Relaxed structures from a DFT study of one Hf atom on free-standing monolayer GaS with one S vacancy in the upper face

They can include metastable forms and reference structures, such as a clean host or a free molecule. Learned potentials proposed many of the starting structures, and made any amorphous part.

A slab (Ga32HfS31, net moment 2 μB), relaxed in r2SCAN+rVV10:
64
Lattice="14.3082 0 0 -7.1541 12.3913 0 0 0 19" pbc="T T F"
S -3.499 12.333 6.891
S 3.495 12.332 6.888
S 7.154 12.376 6.936
S -1.794 3.162 6.953
S 1.789 3.164 6.952
S -0.001 12.374 7.04
S 5.366 3.109 7.085
S 8.939 3.109 7.085
S -0.002 6.191 7.103
S 3.6 6.216 7.119
S 7.153 6.218 7.101
S 10.705 6.216 7.12
S -1.794 9.27 7.057
S 1.79 9.27 7.056
S 5.426 9.337 7.206
S 8.878 9.338 7.207
Ga 1.855 1.032 7.861
Ga 12.45 1.029 7.858
Ga 5.348 1.003 8.083
Ga 8.958 1.002 8.082
Ga -0.002 4.102 8.113
Ga 3.55 4.123 8.12
Ga 10.755 4.123 8.122
Ga -3.567 10.34 8.131
Ga -0.002 10.306 8.118
Ga 3.563 10.34 8.13
Ga 7.152 4.154 8.159
Ga -1.795 7.233 8.162
Ga 1.792 7.233 8.161
Ga 5.386 7.253 8.214
Ga 8.918 7.254 8.214
Ga 7.151 10.475 8.404
Ga 12.537 0.822 10.25
Ga 1.769 0.821 10.254
Ga 5.358 1.003 10.524
Ga 8.95 1.002 10.524
Ga 3.566 4.067 10.575
Ga 10.739 4.068 10.577
Ga -0.002 4.152 10.579
Ga 7.152 4.156 10.597
Ga -1.802 7.227 10.595
Ga 1.8 7.227 10.594
Ga 5.385 7.254 10.645
Ga 8.919 7.257 10.646
Ga -3.58 10.318 10.58
Ga -0.002 10.299 10.559
Ga 3.577 10.317 10.578
Ga 7.151 10.861 10.971
S 3.548 0.027 11.592
S 10.762 0.026 11.592
S 5.361 3.061 11.631
S 8.944 3.061 11.63
S 0 12.378 11.605
S 3.562 6.134 11.655
S 10.742 6.137 11.655
S -0.001 6.197 11.659
S 7.152 6.187 11.73
S -5.361 9.338 11.67
S -1.788 9.291 11.661
S 1.785 9.291 11.66
S 5.354 9.334 11.67
S -1.678 3.039 11.775
S 1.673 3.036 11.774
Hf -0.005 1.104 12.112

A slab (Ga32HfS31, net moment 2 μB), relaxed in r2SCAN+rVV10:
64
Lattice="14.3082 0 0 -7.1541 12.3913 0 0 0 19" pbc="T T F"
S -0.002 0.241 6.743
S -5.277 9.26 6.953
S 5.277 9.263 6.961
S 7.154 0.004 7.203
S -1.81 3.143 7.183
S 1.806 3.148 7.176
S 5.372 3.111 7.211
S 8.932 3.11 7.212
S -0.001 6.213 7.184
S -3.567 12.382 7.209
S 3.566 12.383 7.218
S 3.599 6.221 7.291
S 7.151 6.23 7.289
S 10.707 6.219 7.288
S -1.792 9.301 7.26
S 1.792 9.302 7.263
Ga 7.157 10.477 7.536
Ga 1.729 1.039 8.209
Ga 12.581 1.035 8.22
Ga 5.367 1.038 8.277
Ga 8.937 1.039 8.281
Ga -0.001 4.144 8.256
Ga 3.577 4.12 8.299
Ga 7.152 4.127 8.306
Ga 10.726 4.12 8.301
Ga -1.765 7.225 8.306
Ga 1.762 7.226 8.307
Ga 5.376 7.339 8.289
Ga 8.929 7.338 8.285
Ga -3.638 10.318 8.26
Ga 3.637 10.319 8.269
Ga -0.001 10.35 8.307
Ga 7.159 11.006 9.824
Ga 1.558 0.695 10.718
Ga 12.752 0.695 10.735
Ga 5.38 1.035 10.713
Ga 8.922 1.036 10.716
Ga -0.003 4.046 10.691
Ga 3.545 4.043 10.724
Ga 10.754 4.046 10.726
Ga 7.151 4.125 10.741
Ga -1.759 7.186 10.736
Ga 1.753 7.186 10.737
Ga -3.607 10.296 10.741
Ga -0.003 10.332 10.737
Ga 3.602 10.296 10.749
Ga 5.372 7.311 10.763
Ga 8.928 7.311 10.759
S 1.744 2.91 11.699
S 12.556 2.916 11.701
S -3.567 12.376 11.731
S 3.559 12.378 11.737
S 5.365 3.089 11.816
S 8.935 3.091 11.818
S -0.003 6.109 11.821
S 3.582 6.171 11.756
S 7.151 6.231 11.787
S 10.718 6.174 11.756
S -1.788 9.268 11.785
S 1.78 9.267 11.788
S -0.004 12.39 11.816
S -5.344 9.353 12.042
S 5.331 9.347 12.057
Hf 7.144 11.047 12.257

A slab (Ga32HfS31), relaxed in r2SCAN+rVV10:
64
Lattice="14.3082 0 0 -7.1541 12.3913 0 0 0 19" pbc="T T F"
S 0.094 0.054 6.735
S -1.783 3.162 6.912
S 1.819 3.176 6.931
S -5.308 9.266 6.912
S -3.495 12.38 6.929
S 5.386 3.111 7.033
S -3.577 6.196 7.028
S 0.022 6.237 7
S -1.743 9.293 6.999
S 7.222 0.014 7.114
S 8.943 3.072 7.102
S 3.621 6.249 7.113
S 7.132 6.21 7.101
S 1.839 9.325 7.112
S 5.388 9.351 7.138
S 3.639 12.385 7.139
Ga 1.843 1.064 7.948
Ga 12.709 1.09 7.955
Ga 0.008 4.151 8.029
Ga -3.556 10.325 8.028
Ga 7.297 10.459 7.955
Ga 5.369 1.037 8.092
Ga 3.581 4.134 8.092
Ga 10.763 4.127 8.09
Ga -1.777 7.236 8.084
Ga 1.785 7.239 8.134
Ga 8.955 7.258 8.09
Ga 0.006 10.32 8.135
Ga 9.016 1.022 8.199
Ga 7.149 4.129 8.151
Ga 5.392 7.298 8.198
Ga 3.609 10.346 8.241
Ga 1.572 0.913 10.399
Ga 12.992 0.92 10.367
Ga 7.29 10.788 10.367
Ga 5.283 1.026 10.524
Ga -0.043 4.099 10.473
Ga 3.53 4.067 10.525
Ga 10.743 4.091 10.524
Ga -1.821 7.212 10.526
Ga 8.913 7.258 10.524
Ga -3.629 10.307 10.473
Ga 7.124 4.114 10.589
Ga 1.72 7.168 10.565
Ga -0.089 10.299 10.565
Ga 8.936 1.007 10.652
Ga 5.34 7.238 10.651
Ga 3.388 10.22 10.692
S 1.716 2.993 11.514
S 12.527 3.008 11.523
S 8.866 9.345 11.523
S -3.71 12.384 11.513
S 5.322 3.074 11.634
S -0.059 6.133 11.61
S 3.528 6.133 11.621
S 10.698 6.177 11.583
S -1.876 9.277 11.61
S -0.083 12.382 11.62
S 8.946 3.098 11.654
S 7.154 6.2 11.654
S 1.613 9.194 11.703
S 5.061 9.197 12.036
S 3.338 12.177 12.038
Hf 5.689 11.547 12.265

A slab (Ga32HfS31), relaxed in r2SCAN+rVV10:
64
Lattice="14.3082 0 0 -7.1541 12.3913 0 0 0 19" pbc="T T F"
S 0.257 0.183 6.825
S 1.848 3.297 7.048
S -3.355 12.323 7.023
S -5.251 9.203 7.224
S 5.181 9.239 7.207
S 12.543 3.038 7.345
S 5.406 3.108 7.265
S 10.751 6.134 7.33
S 0.008 6.205 7.312
S 3.62 6.245 7.28
S -1.739 9.257 7.298
S 0.13 12.375 7.319
S 10.852 0.011 7.444
S 8.983 3.07 7.357
S 7.167 6.204 7.367
S 1.811 9.308 7.376
Ga 2.085 1.191 8.009
Hf 7.103 10.432 7.982
Ga 5.43 1.008 8.283
Ga 0.049 4.105 8.318
Ga 3.589 4.164 8.3
Ga -3.503 10.373 8.301
Ga 12.844 0.946 8.367
Ga 7.172 4.105 8.39
Ga 10.774 4.084 8.436
Ga -1.784 7.2 8.394
Ga 1.813 7.209 8.391
Ga 8.976 7.182 8.445
Ga 0.01 10.319 8.405
Ga 9.019 1.026 8.462
Ga 5.378 7.214 8.464
Ga 3.544 10.366 8.517
Ga 6.914 12.234 10.239
Ga 1.818 1.064 10.409
Ga 7.053 9.692 10.53
Ga 5.295 0.992 10.72
Ga 3.523 4.088 10.742
Ga -3.647 10.317 10.748
Ga -0.021 4.034 10.769
Ga 7.121 4.1 10.822
Ga -1.821 7.186 10.827
Ga 1.753 7.163 10.829
Ga -0.05 10.296 10.835
Ga 8.867 1.009 10.901
Ga 10.694 4.085 10.876
Ga 5.266 7.164 10.901
Ga 8.96 7.209 10.879
Ga 3.546 10.274 10.97
Ga 12.456 0.846 11.565
S 3.455 0.013 11.72
S 1.766 2.973 11.756
S 5.308 3.051 11.816
S 8.89 3.082 11.947
S -0.038 6.113 11.863
S 3.496 6.094 11.934
S 7.127 6.164 11.89
S 10.726 6.151 11.946
S 1.707 9.217 11.925
S -1.865 9.276 11.856
S 8.918 9.291 11.9
S -0.117 12.368 11.886
S 12.49 3.104 11.997
S 5.313 9.198 12.016
S 3.316 12.282 12.175

A slab (Ga32HfS31), relaxed in r2SCAN+rVV10:
64
Lattice="14.3082 0 0 -7.1541 12.3913 0 0 0 19" pbc="T T F"
Hf 5.451 11.391 6.421
S -1.795 3.147 7.805
S -5.348 9.295 7.844
S 3.537 12.262 7.812
S 5.327 3.075 7.918
S 8.924 3.099 7.878
S -3.573 6.218 7.88
S 0.009 6.181 7.92
S 3.558 6.162 7.941
S 7.145 6.19 7.883
S -1.797 9.309 7.921
S 1.758 9.27 7.928
S 5.258 9.335 7.869
S -0.038 12.386 7.928
S 7.069 12.368 7.889
S 3.521 0.006 8.022
S 1.762 3.047 8.008
Ga 10.738 4.148 8.935
Ga 8.869 1.066 8.977
Ga -0.04 4.125 9.038
Ga 7.117 4.115 8.966
Ga 5.359 7.146 8.996
Ga -1.778 7.235 8.983
Ga 1.769 7.211 9.023
Ga 8.948 7.245 8.952
Ga -0.021 10.316 9.02
Ga 5.342 1.035 9.059
Ga 12.366 1.17 9.056
Ga 3.561 4.097 9.054
Ga 7.201 10.202 9.101
Ga -3.591 10.298 9.055
Ga 3.474 10.279 9.106
Ga 1.807 1.048 9.214
Ga 9.049 1.026 11.433
Ga 7.107 4.109 11.404
Ga 10.739 4.157 11.375
Ga -1.748 7.245 11.423
Ga 8.963 7.242 11.391
Ga 0.997 0.625 11.501
Ga 5.298 0.996 11.5
Ga 12.837 1.19 11.515
Ga 3.509 4.045 11.495
Ga 0.004 4.138 11.492
Ga 1.825 7.255 11.46
Ga 5.412 7.31 11.452
Ga -3.536 10.333 11.507
Ga 0.058 10.33 11.459
Ga 3.679 10.384 11.533
Ga 7.46 10.574 11.581
S 8.943 3.113 12.428
S -3.564 6.209 12.443
S 7.172 6.19 12.449
S 7.221 0.017 12.475
S 10.911 0.092 12.472
S 1.708 2.97 12.475
S 5.356 3.086 12.532
S 0.037 6.233 12.514
S 3.617 6.205 12.478
S -1.713 9.288 12.519
S 1.864 9.324 12.54
S 5.531 9.402 12.48
S -3.653 12.377 12.488
S -1.845 3.23 12.563
S -5.264 9.2 12.579

A slab (Ga32HfS31), relaxed in r2SCAN+rVV10:
64
Lattice="14.3082 0 0 -7.1541 12.3913 0 0 0 19" pbc="T T F"
S -5.242 9.163 6.958
S -3.404 12.349 6.961
S 1.769 3.157 7.072
S -3.556 6.166 7.148
S 3.564 6.202 7.124
S 5.303 9.279 7.07
S 0.035 12.387 7.149
S 5.364 3.1 7.175
S -0.01 6.165 7.193
S 7.151 6.194 7.175
S -1.746 9.269 7.167
S 1.809 9.317 7.193
S 10.772 0.059 7.323
S 12.49 3.031 7.323
S 8.952 3.092 7.268
S -6.938 12.264 7.434
Ga 2.115 1.098 8.12
Ga 7.26 10.007 8.117
Ga -3.582 10.328 8.124
Ga 5.394 1.007 8.209
Ga 3.549 4.146 8.201
Ga -1.791 7.213 8.247
Ga 1.789 7.228 8.221
Ga 5.337 7.244 8.2
Ga 8.979 7.215 8.208
Ga 0.012 10.335 8.248
Ga 8.903 1.003 8.306
Ga 0.001 4.093 8.279
Ga 7.136 4.14 8.261
Ga 10.737 4.178 8.305
Ga 3.61 10.343 8.278
Ga 11.946 1.362 8.853
Ga 14.046 0.148 9.654
Ga 7.002 10.223 10.548
Ga 1.798 1.215 10.552
Ga 3.561 4.166 10.646
Ga 5.326 7.223 10.645
Ga -3.684 10.388 10.584
Ga 5.289 1.022 10.658
Ga 8.878 1.04 10.745
Ga 7.127 4.145 10.69
Ga 0.027 4.192 10.721
Ga 10.692 4.182 10.745
Ga 1.765 7.242 10.655
Ga -1.841 7.255 10.683
Ga 8.913 7.3 10.657
Ga 3.537 10.272 10.721
Ga -0.05 10.357 10.684
Hf 12.468 1.066 11.383
S 3.456 0.032 11.707
S 5.327 3.101 11.721
S 3.547 6.213 11.741
S 7.132 6.227 11.72
S -1.888 9.351 11.685
S 8.853 9.382 11.706
S 7.06 0.009 11.797
S 8.912 3.116 11.802
S 1.806 3.159 11.79
S -0.017 6.268 11.759
S 10.675 6.273 11.796
S 5.322 9.247 11.788
S 1.718 9.272 11.759
S -1.768 3.389 12.042
S 3.339 12.23 12.039

A slab (Ga32HfS31, net moment 2 μB), relaxed in r2SCAN+rVV10:
64
Lattice="14.3082 0 0 -7.1541 12.3913 0 0 0 19" pbc="T T F"
S -6.915 12.302 6.867
S 3.527 12.268 7.176
S 1.806 3.086 7.409
S 5.38 3.08 7.442
S 8.934 3.115 7.409
S -0.016 6.242 7.383
S 3.586 6.179 7.446
S -3.61 6.367 7.383
S 1.729 9.26 7.396
S 5.386 9.265 7.427
S 7.17 0.019 7.476
S -1.795 3.156 7.507
S 7.186 6.188 7.462
S -1.827 9.346 7.47
S 3.557 0.025 7.583
S 8.821 9.391 7.712
Ga 12.741 0.554 8.042
Ga 10.652 4.312 8.401
Ga 3.55 10.269 8.406
Ga 1.599 0.996 8.51
Ga 9.073 1.018 8.476
Ga 3.587 4.1 8.509
Ga 7.15 4.115 8.519
Ga 0.072 4.192 8.457
Ga 1.78 7.219 8.49
Ga 5.383 7.213 8.506
Ga -1.778 7.277 8.508
Ga -0.004 10.342 8.523
Ga 5.387 1.041 8.571
Ga 8.911 7.27 8.588
Ga -3.586 10.356 8.619
Ga 6.965 10.613 8.582
Ga 11.49 2.059 9.569
Hf 13.154 0.272 10.757
Ga 9.015 0.926 10.941
Ga 3.643 4.098 10.945
Ga 0.17 4.171 10.88
Ga 10.737 4.173 10.917
Ga 1.811 7.209 10.933
Ga 5.422 7.167 10.935
Ga 3.615 10.234 10.857
Ga 5.363 1.024 11.002
Ga 7.196 4.072 10.962
Ga -1.747 7.235 10.958
Ga 8.973 7.158 11.015
Ga -3.526 10.334 11.035
Ga 0.025 10.316 10.967
Ga 1.437 0.97 11.223
Ga 7.311 10.472 11.372
S -1.59 2.837 11.609
S 3.769 12.285 11.931
S 3.489 0.038 12.007
S 9.034 3.03 11.99
S 1.865 3.141 12.046
S 0.025 6.186 12.031
S 3.611 6.18 11.996
S 5.389 9.223 11.997
S 1.832 9.269 12.001
S 5.416 3.086 12.07
S 7.186 6.127 12.063
S -3.502 6.164 12.082
S -5.272 9.214 12.133
S -1.737 9.278 12.08
S 0.019 12.36 12.069

A slab (Ga32HfS31, net moment 2 μB), relaxed in r2SCAN+rVV10:
64
Lattice="14.3082 0 0 -7.1541 12.3913 0 0 0 19" pbc="T T F"
S -0.001 0.002 6.908
S -1.812 3.2 7.229
S 1.809 3.2 7.229
S -5.291 9.224 7.228
S 5.287 9.225 7.229
S -3.48 12.36 7.229
S 3.477 12.36 7.229
S 7.153 0.009 7.385
S 5.362 3.097 7.385
S 8.943 3.098 7.385
S -0.002 6.184 7.405
S 3.583 6.193 7.386
S 7.153 6.198 7.385
S 10.723 6.193 7.385
S -1.801 9.3 7.406
S 1.797 9.3 7.406
Ga 1.867 1.079 8.117
Ga 12.439 1.079 8.116
Ga 7.152 10.236 8.115
Ga 5.355 1.023 8.442
Ga 8.951 1.023 8.441
Ga -0.002 4.082 8.433
Ga 3.562 4.128 8.442
Ga 7.152 4.131 8.448
Ga 10.743 4.129 8.442
Ga 5.36 7.242 8.442
Ga 8.946 7.242 8.441
Ga -3.622 10.351 8.433
Ga 3.618 10.351 8.434
Ga -1.794 7.226 8.454
Ga 1.791 7.226 8.453
Ga -0.002 10.332 8.453
Hf -0.002 0.001 9.632
Ga 5.344 1.029 10.887
Ga 8.961 1.029 10.887
Ga -0.002 4.068 10.917
Ga 3.562 4.116 10.887
Ga 7.152 4.131 10.876
Ga 10.743 4.116 10.887
Ga -1.794 7.226 10.877
Ga 1.791 7.225 10.876
Ga 5.371 7.249 10.887
Ga 8.935 7.248 10.887
Ga -0.002 10.332 10.876
Ga -3.634 10.358 10.917
Ga 3.629 10.358 10.919
Ga 1.709 0.986 11.289
Ga 12.595 0.985 11.289
Ga 7.152 10.418 11.288
S 7.153 0.013 11.931
S 5.365 3.099 11.944
S 8.94 3.099 11.944
S -0.002 6.183 11.923
S 3.586 6.19 11.93
S 7.153 6.195 11.945
S 10.719 6.19 11.931
S -1.801 9.3 11.922
S 1.797 9.299 11.922
S -1.816 3.176 12.089
S 1.812 3.177 12.09
S -5.312 9.233 12.09
S 5.308 9.233 12.091
S -3.497 12.374 12.091
S 3.493 12.374 12.092

A slab (Ga32HfS31), relaxed in r2SCAN+rVV10:
64
Lattice="14.3082 0 0 -7.1541 12.3913 0 0 0 19" pbc="T T F"
S 1.819 3.34 6.633
S -3.353 12.299 6.633
S 7.068 12.343 6.646
S 5.337 9.281 6.836
S 3.551 12.375 6.836
S 7.187 0.008 6.862
S -1.778 3.088 6.854
S 5.418 3.129 6.873
S 8.978 3.104 6.88
S -0.015 6.213 6.869
S 3.6 6.222 6.862
S 7.176 6.225 6.88
S 10.729 6.196 6.918
S -5.37 9.31 6.854
S -1.782 9.275 6.869
S 1.765 9.282 6.862
Hf 1.906 1.101 7.464
Ga 12.521 0.988 7.906
Ga -0.018 4.152 7.927
Ga 1.795 7.227 7.949
Ga -3.568 10.301 7.927
Ga 0.001 10.335 7.949
Ga 3.555 10.315 7.939
Ga 7.115 10.352 7.906
Ga 8.965 1.031 7.951
Ga 5.422 1.069 7.958
Ga 10.763 4.117 7.969
Ga 3.635 4.163 7.957
Ga 7.214 4.166 7.954
Ga -1.785 7.232 7.969
Ga 5.375 7.25 7.951
Ga 8.946 7.265 7.969
Ga 1.965 1.136 10.116
Ga 12.744 0.628 10.315
Ga 6.914 10.725 10.315
Ga 5.435 1.046 10.389
Ga 8.987 1.021 10.387
Ga 0.058 4.062 10.369
Ga 10.814 4.052 10.413
Ga 3.622 4.186 10.389
Ga 7.234 4.178 10.392
Ga -1.795 7.226 10.397
Ga 1.782 7.204 10.392
Ga 5.377 7.274 10.387
Ga 8.916 7.341 10.413
Ga -0.026 10.334 10.392
Ga 3.516 10.292 10.388
Ga -3.609 10.413 10.369
S 3.639 0.067 11.423
S -1.644 2.849 11.361
S 1.876 3.12 11.423
S 5.428 3.135 11.414
S -0.014 6.141 11.435
S 10.727 6.195 11.446
S -1.844 9.311 11.435
S 5.344 9.331 11.426
S -5.51 9.545 11.361
S 3.597 12.356 11.426
S 8.995 3.09 11.473
S 3.595 6.246 11.483
S 7.172 6.247 11.473
S 1.73 9.261 11.463
S 0.051 12.384 11.484
Ga 0.534 0.309 12.367

A slab (Ga32HfS31, net moment 2 μB), relaxed in r2SCAN+rVV10:
64
Lattice="14.3082 0 0 -7.1541 12.3913 0 0 0 19" pbc="T T F"
S -1.656 9.171 6.946
S 8.973 9.192 6.89
S 0.159 12.345 6.94
S 5.371 3.13 7.04
S 7.177 6.152 7.044
S 5.362 9.22 7.019
S 8.996 3.065 7.104
S -3.506 6.128 7.059
S 3.581 6.11 7.123
S 1.865 9.246 7.106
S -3.389 12.283 7.056
S 3.668 12.382 7.131
S -1.69 3.054 7.241
S 0.074 6.089 7.156
S 1.818 2.957 7.347
S 7.147 12.281 7.355
Ga 5.579 1.028 7.997
Ga -3.495 10.11 7.964
Ga 7.184 4.107 8.136
Ga -1.727 7.172 8.139
Ga 5.385 7.184 8.132
Ga 8.989 7.182 8.075
Ga 0.051 10.305 8.082
Ga 9.006 0.987 8.161
Ga 10.774 4.101 8.196
Ga 1.83 7.192 8.205
Ga 7.199 10.05 8.194
Ga 3.652 10.303 8.179
Ga 3.627 4.095 8.281
Ga 12.498 1.02 8.399
Ga 0.037 4.099 8.384
Hf 1.949 0.77 8.477
Ga 5.462 1.087 10.406
Ga -3.593 10.171 10.39
Ga 8.969 7.193 10.52
Ga 0.005 10.359 10.529
Ga 8.919 1.016 10.608
Ga 7.144 4.12 10.577
Ga 10.724 4.159 10.626
Ga -1.799 7.289 10.583
Ga 1.82 7.278 10.64
Ga 5.395 7.254 10.567
Ga 7.258 10.275 10.618
Ga 3.647 10.36 10.623
S 3.343 0.11 10.693
Ga 3.566 4.196 10.728
Ga -0.025 4.308 10.833
Ga 12.489 1.137 10.859
Ga 1.351 1.676 10.915
S 7.073 0.001 11.649
S 7.177 6.187 11.62
S -5.254 9.191 11.64
S -1.802 9.38 11.608
S 1.797 9.362 11.635
S 5.363 3.045 11.657
S 8.923 3.095 11.659
S -3.568 6.226 11.654
S 3.634 6.284 11.715
S 5.396 9.26 11.675
S 10.641 -0.001 11.761
S -1.849 3.252 11.836
S -0.024 6.399 11.77
Ga 7.187 12.293 11.879
S 1.799 3.53 12.11

A slab (Ga32HfS31, net moment 2 μB), relaxed in r2SCAN+rVV10:
64
Lattice="14.3082 0 0 -7.1541 12.3913 0 0 0 19" pbc="T T F"
S 14.047 0.188 6.823
S 3.352 12.326 7.027
S -1.851 3.299 7.053
S -5.185 9.242 7.209
S 5.249 9.208 7.228
S 1.763 3.043 7.347
S 8.9 3.111 7.268
S 3.555 6.139 7.334
S -0.011 6.208 7.315
S 10.686 6.249 7.284
S 1.736 9.261 7.301
S -0.133 12.379 7.32
S 3.454 0.013 7.445
S 5.323 3.074 7.359
S 7.138 6.208 7.368
S -1.815 9.311 7.379
Ga 12.221 1.194 8.013
Hf 7.204 10.438 7.985
Ga 8.875 1.012 8.285
Ga -0.051 4.108 8.321
Ga 10.717 4.168 8.303
Ga 3.5 10.376 8.304
Ga 1.458 0.948 8.365
Ga 3.532 4.087 8.438
Ga 7.133 4.11 8.392
Ga -1.816 7.213 8.394
Ga 1.781 7.204 8.397
Ga 5.33 7.186 8.447
Ga -0.013 10.323 8.407
Ga 5.287 1.03 8.463
Ga 8.927 7.219 8.466
Ga -3.548 10.369 8.519
Ga -6.914 12.239 10.24
Ga 12.49 1.068 10.413
Ga 7.252 9.701 10.535
Ga 9.01 0.996 10.723
Ga 10.783 4.093 10.746
Ga 0.018 4.038 10.773
Ga 7.184 4.104 10.823
Ga -1.755 7.168 10.832
Ga 1.818 7.19 10.83
Ga 0.048 10.3 10.837
Ga 3.645 10.321 10.751
Ga 5.439 1.013 10.902
Ga 3.611 4.089 10.878
Ga 5.346 7.213 10.88
Ga 9.038 7.169 10.904
Ga -3.549 10.278 10.972
Ga 1.848 0.85 11.569
S 10.851 0.018 11.723
S 12.538 2.978 11.76
S 8.997 3.055 11.818
S 5.415 3.085 11.949
S -3.499 6.1 11.936
S 0.035 6.116 11.866
S 3.58 6.155 11.948
S 7.179 6.168 11.892
S -1.709 9.221 11.927
S 1.862 9.281 11.859
S 5.388 9.295 11.902
S 0.114 12.373 11.889
S 1.816 3.108 12
S 8.992 9.202 12.02
S -3.32 12.287 12.177

A slab (Ga32HfS31, net moment 2 μB), relaxed in r2SCAN+rVV10:
64
Lattice="14.3082 0 0 -7.1541 12.3913 0 0 0 19" pbc="T T F"
S -1.792 3.178 7.114
S 1.758 3.285 7.097
S 5.281 9.205 7.063
S -5.299 9.252 7.114
S -3.432 12.274 7.098
S 3.457 12.364 7.063
S 7.123 0.009 7.222
S 8.947 3.1 7.239
S -3.551 6.212 7.193
S 3.568 6.166 7.222
S 7.157 6.199 7.239
S 1.783 9.291 7.25
S 5.342 3.085 7.305
S 0.001 6.212 7.277
S -1.775 9.288 7.277
S 6.946 12.272 7.806
Hf 1.893 1.095 8.061
Ga 3.611 10.347 8.239
Ga 8.917 1.006 8.284
Ga 12.104 1.221 8.322
Ga -0.067 4.143 8.339
Ga 7.169 4.14 8.312
Ga 10.747 4.168 8.278
Ga -1.789 7.229 8.332
Ga 1.814 7.231 8.324
Ga 5.329 7.221 8.284
Ga 8.982 7.225 8.278
Ga 7.108 9.874 8.322
Ga -3.601 10.264 8.339
Ga 0.014 10.349 8.324
Ga 5.382 1.03 8.397
Ga 3.582 4.147 8.397
Ga 0.257 0.15 10.295
Ga 2.419 1.397 10.569
Ga 9.007 1.024 10.734
Ga 12.456 1.201 10.719
Ga 7.188 4.151 10.737
Ga 10.773 4.171 10.728
Ga 8.998 7.246 10.727
Ga 5.39 7.29 10.734
Ga 7.267 10.188 10.719
Ga 3.679 10.386 10.701
Ga 5.464 0.999 10.831
Ga 0.037 4.117 10.798
Ga 3.596 4.234 10.831
Ga -1.768 7.241 10.763
Ga 1.845 7.258 10.758
Ga -3.571 10.366 10.798
Ga 0.053 10.361 10.758
S 10.79 0.028 11.829
S 5.403 3.121 11.81
S 8.985 3.111 11.775
S -3.55 6.212 11.832
S 0.043 6.223 11.808
S 7.186 6.228 11.775
S -1.744 9.318 11.808
S 1.87 9.342 11.774
S 5.419 9.332 11.829
S 3.676 0.007 11.937
S 7.259 -0.001 11.889
S -1.79 3.189 11.889
S 1.843 3.182 11.937
S 3.627 6.288 11.889
S -5.288 9.248 11.889

A slab (Ga32HfS31, net moment 2 μB), relaxed in r2SCAN+rVV10:
64
Lattice="14.3082 0 0 -7.1541 12.3913 0 0 0 19" pbc="T T F"
S 6.657 12.263 6.12
S 3.275 12.289 7.696
Ga 12.586 0.733 7.863
S 12.515 3.053 7.939
S 5.339 9.285 7.923
S 7.141 6.178 8.045
S -5.222 9.238 8.012
Hf 7.243 10.926 7.966
S 5.319 3.051 8.131
S 8.893 3.089 8.06
S 0.024 6.063 8.114
S 3.597 6.131 8.142
S 10.751 6.119 8.092
S -1.752 9.226 8.068
S 1.767 9.219 8.066
S -0.1 12.363 8.134
S -3.671 12.336 8.181
S 1.767 2.885 8.253
Ga 3.583 10.366 9.004
Ga 8.924 1 9.069
Ga 10.741 4.016 9.11
Ga -1.75 7.158 9.143
Ga 8.938 7.178 9.113
Ga 5.394 7.268 9.135
Ga 0.009 10.267 9.149
Ga 5.283 1.002 9.233
Ga -0.02 3.976 9.188
Ga 3.534 4.053 9.238
Ga 7.11 4.12 9.152
Ga 1.791 7.168 9.16
Ga -3.491 10.273 9.206
Ga 1.621 0.787 9.364
Ga 6.419 12.255 9.996
Ga 8.99 1.029 11.521
Ga 8.946 7.265 11.54
Ga 3.689 10.386 11.481
Ga 0.033 4.051 11.641
Ga 10.744 4.099 11.558
Ga 7.138 4.15 11.589
Ga -1.722 7.188 11.576
Ga 1.838 7.209 11.585
Ga 5.439 7.34 11.578
Ga 0.061 10.286 11.578
Ga 5.366 1.01 11.668
Ga 3.574 4.09 11.675
Ga -3.463 10.303 11.656
Ga 1.84 0.83 11.848
Ga 12.566 1.066 11.793
Ga 7.305 10.917 11.967
S 8.945 3.088 12.612
S -3.567 6.183 12.592
S 3.654 6.231 12.647
S 7.185 6.232 12.645
S -5.341 9.338 12.588
S 1.907 9.309 12.586
S 5.483 9.456 12.607
S 0.08 12.374 12.616
S 10.749 0.007 12.699
S 5.399 3.093 12.72
S 0.054 6.149 12.663
S -1.689 9.222 12.696
S 1.784 3.026 12.783
S -1.789 3.107 12.781
S -3.419 12.289 12.88

A slab (Ga32HfS31, net moment 2 μB), relaxed in r2SCAN+rVV10:
64
Lattice="14.3082 0 0 -7.1541 12.3913 0 0 0 19" pbc="T T F"
S 7.147 12.388 6.575
S 3.594 -0.001 6.683
S 7.182 0.021 6.714
S 10.781 0.039 6.717
S -1.768 3.134 6.664
S 1.794 3.114 6.684
S 5.367 3.099 6.705
S 8.947 3.108 6.686
S -3.547 6.214 6.659
S 0.04 6.235 6.669
S 3.608 6.211 6.713
S 7.164 6.196 6.686
S -5.325 9.295 6.665
S -1.735 9.31 6.67
S 1.838 9.323 6.682
S 5.422 9.318 6.717
Ga 1.754 1.012 7.735
Ga 0.009 4.171 7.732
Ga 10.745 4.151 7.735
Ga -1.761 7.246 7.741
Ga 8.966 7.232 7.735
Ga -3.538 10.316 7.733
Ga 5.366 1.026 7.758
Ga 8.986 1.051 7.775
Ga 12.603 1.074 7.782
Ga 3.57 4.135 7.757
Ga 7.161 4.136 7.765
Ga 1.819 7.263 7.763
Ga 5.402 7.257 7.774
Ga 0.045 10.337 7.763
Ga 3.626 10.355 7.755
Ga 7.229 10.379 7.783
Ga 5.361 1.038 10.198
Ga 9.003 1.063 10.214
Ga 3.578 4.124 10.197
Ga 7.144 4.126 10.206
Ga -0.068 4.213 10.173
Ga 10.715 4.168 10.167
Ga -1.762 7.245 10.185
Ga 8.965 7.198 10.167
Ga 1.831 7.273 10.203
Ga 5.42 7.266 10.214
Ga -3.54 10.229 10.174
Ga 0.059 10.342 10.203
Ga 3.661 10.375 10.182
Ga 12.813 1.098 10.278
Ga 7.352 10.548 10.279
Hf 1.34 0.772 10.448
S 10.883 0.063 11.219
S 1.703 3.084 11.24
S 5.493 9.393 11.22
S -3.63 12.326 11.244
S 7.178 0.019 11.276
S 5.34 3.085 11.294
S 8.945 3.123 11.278
S -1.83 3.212 11.265
S -3.55 6.213 11.255
S 0.034 6.25 11.276
S 3.603 6.207 11.276
S 7.176 6.187 11.278
S -5.29 9.204 11.265
S -1.726 9.298 11.276
S 1.871 9.342 11.278
Ga 6.813 12.199 12.425
